Relaxed crystal structures

SnNb5Se8 (C2/m), relaxed in r2SCAN:
{"group": "C2/m", "cell": {"a": 18.654, "b": 3.452, "c": 9.375, "beta": 103.18}, "sites": [["Sn", "2a", 0, 0, 0], ["Nb", "2d", 0, 0.5, 0.5], ["Nb", "4i", 0.1404, 0, 0.5015], ["Nb", "4i", 0.2128, 0, 0.8722], ["Se", "4i", 0.0691, 0, 0.6992], ["Se", "4i", 0.2597, 0, 0.3403], ["Se", "4i", 0.3493, 0, 0.9909], ["Se", "4i", 0.4146, 0, 0.6905]]}

NbSn2 (Fddd), relaxed in r2SCAN:
{"group": "Fddd", "origin": 2, "cell": {"a": 5.701, "b": 9.873, "c": 19.209}, "sites": [["Nb", "16g", 0.125, 0.125, 0.4977], ["Sn", "16g", 0.125, 0.125, 0.0422], ["Sn", "16f", 0.125, 0.4568, 0.125]]}

SnNb3Se3 (P63/m), relaxed in r2SCAN:
{"group": "P6_3/m", "cell": {"a": 8.457, "c": 4.846}, "sites": [["Sn", "2c", "1/3", "2/3", 0.25], ["Nb", "6h", 0.1554, 0.241, 0.25], ["Se", "6h", 0.401, 0.1431, 0.25]]}

SnMo3Se3 (P63/m), relaxed in r2SCAN:
{"group": "P6_3/m", "cell": {"a": 8.573, "c": 4.578}, "sites": [["Sn", "2c", "1/3", "2/3", 0.25], ["Mo", "6h", 0.1446, 0.2, 0.25], ["Se", "6h", 0.3928, 0.1052, 0.25]]}

NbSn4 (P4/mmm), relaxed in r2SCAN:
{"group": "P4/mmm", "cell": {"a": 6.463, "c": 3.087}, "sites": [["Nb", "1a", 0, 0, 0], ["Sn", "4k", 0.2731, 0.2731, 0.5]]}

NbSn13 (P4/m), relaxed in r2SCAN:
{"group": "P4/m", "cell": {"a": 11.231, "c": 3.063}, "sites": [["Nb", "1a", 0, 0, 0], ["Sn", "4k", 0.2167, 0.0417, 0.5], ["Sn", "4k", 0.4282, 0.882, 0.5], ["Sn", "4k", 0.3425, 0.2747, 0.5], ["Sn", "1d", 0.5, 0.5, 0.5]]}

NbSn13 (Amm2), relaxed in r2SCAN:
{"group": "Amm2", "cell": {"a": 3.044, "b": 12.796, "c": 19.659}, "sites": [["Nb", "2a", 0, 0, 0.2113], ["Sn", "2b", 0.5, 0, 1.0784], ["Sn", "4e", 0.5, 0.1969, 0.1755], ["Sn", "4e", 0.5, 0.1238, 0.3225], ["Sn", "4e", 0.5, 0.3043, 1.0417], ["Sn", "4e", 0.5, 0.1227, 0.9422], ["Sn", "4e", 0.5, 0.1309, 0.784], ["Sn", "2b", 0.5, 0, 0.6446], ["Sn", "2b", 0.5, 0, 0.4558]]}

Sn (P6/mmm), relaxed in r2SCAN:
{"group": "P6/mmm", "cell": {"a": 3.241, "c": 3.025}, "sites": [["Sn", "1a", 0, 0, 0]]}

NbSn13 (P2/m), relaxed in r2SCAN:
{"group": "P2/m", "cell": {"a": 14.609, "b": 3.044, "c": 12.83, "beta": 136.1}, "sites": [["Nb", "1a", 0, 0, 0], ["Sn", "2n", 0.1512, 0.5, 0.9661], ["Sn", "2n", 0.3903, 0.5, 0.8285], ["Sn", "2n", 0.5591, 0.5, 0.7777], ["Sn", "2n", 0.8001, 0.5, 0.7206], ["Sn", "2n", 0.1098, 0.5, 0.7001], ["Sn", "2n", 0.1784, 0.5, 0.4913], ["Sn", "1h", 0.5, 0.5, 0.5]]}

Sn (Pm-3m), relaxed in r2SCAN:
{"group": "Pm-3m", "cell": {"a": 3.056}, "sites": [["Sn", "1a", 0, 0, 0]]}

NbSn12 (Cmmm), relaxed in r2SCAN:
{"group": "Cmmm", "cell": {"a": 12.516, "b": 18.748, "c": 3.056}, "sites": [["Nb", "2a", 0, 0, 0], ["Sn", "8q", 0.1395, 0.0944, 0.5], ["Sn", "8q", 0.3773, 0.0829, 0.5], ["Sn", "8q", 0.1237, 0.2525, 0.5]]}

NbSn13 (Pm), relaxed in r2SCAN:
{"group": "Pm", "cell": {"a": 11.595, "b": 3.047, "c": 12.113, "beta": 117.13}, "sites": [["Nb", "1a", 0, 0, 0], ["Sn", "1b", 0.0043, 0.5, 0.221], ["Sn", "1b", 0.1538, 0.5, 0.6429], ["Sn", "1b", 0.1556, 0.5, 0.8956], ["Sn", "1b", 0.2486, 0.5, 0.1819], ["Sn", "1b", 0.2585, 0.5, 0.452], ["Sn", "1b", 0.4493, 0.5, 0.0629], ["Sn", "1b", 0.4608, 0.5, 0.8144], ["Sn", "1b", 0.557, 0.5, 0.3659], ["Sn", "1b", 0.5539, 0.5, 0.6181], ["Sn", "1b", 0.7463, 0.5, 0.2289], ["Sn", "1b", 0.7574, 0.5, 0.9712], ["Sn", "1b", 0.8464, 0.5, 0.7611], ["Sn", "1b", 0.8642, 0.5, 0.5191]]}

NbSn13 (P4/m), relaxed in PBEsol:
{"group": "P4/m", "cell": {"a": 11.137, "c": 3.042}, "sites": [["Nb", "1a", 0, 0, 0], ["Sn", "4k", 0.217, 0.0408, 0.5], ["Sn", "4k", 0.43, 0.8814, 0.5], ["Sn", "4k", 0.3419, 0.2755, 0.5], ["Sn", "1d", 0.5, 0.5, 0.5]]}
